Relaxed point defects in ScLu2SiC (Cmcm)

Each is one defect in a periodic cell, named by the atoms that it adds and removes. Nearby atoms may have rearranged, and its site needn't be the most stable one. Unless it was free, the lattice is the bulk crystal's, which may come from another functional.

One interstitial He atom (C8HeLu16Sc8Si8, net moment 1.4 μB), relaxed in r2SCAN with the lattice free:
41
Lattice="7.0571 0 0 0 0 8.9166 -10.5856 -12.2019 0" pbc="T T T"
C -7.032 -12.168 0.01
C -3.547 -12.168 0.01
Lu 5.296 -1.569 0.339
Lu -3.53 -7.628 0.434
Lu 0.008 -7.628 0.434
Lu 1.767 -1.515 0.459
Sc -7.136 -11.412 2.207
Sc -3.443 -11.412 2.207
Si -5.29 -9.271 2.207
Si -1.761 -9.207 2.207
Sc -1.761 -5.455 2.207
Sc 1.767 -5.395 2.207
Si -0.042 -3.167 2.207
Si 3.577 -3.167 2.207
He 5.296 -0.417 2.207
Lu -3.53 -7.628 3.981
Lu 0.008 -7.628 3.981
Lu 1.767 -1.515 3.956
Lu 5.296 -1.569 4.076
C -7.032 -12.168 4.405
C -3.547 -12.168 4.405
C -1.761 -6.077 4.441
C 1.767 -6.067 4.431
Lu -8.818 -10.612 4.906
Lu -5.29 -10.604 4.91
Lu -3.525 -4.518 4.895
Lu 0.003 -4.518 4.895
Si -7.058 -8.978 6.666
Si -3.522 -8.978 6.666
Sc -5.29 -6.727 6.666
Sc -1.761 -6.726 6.666
Si -1.761 -2.894 6.666
Si 1.767 -2.867 6.666
Sc 0.009 -0.613 6.666
Sc 3.526 -0.613 6.666
Lu -8.818 -10.612 8.425
Lu -5.29 -10.604 8.422
Lu -3.525 -4.518 8.436
Lu 0.003 -4.518 8.436
C -1.761 -6.077 8.891
C 1.767 -6.067 8.9
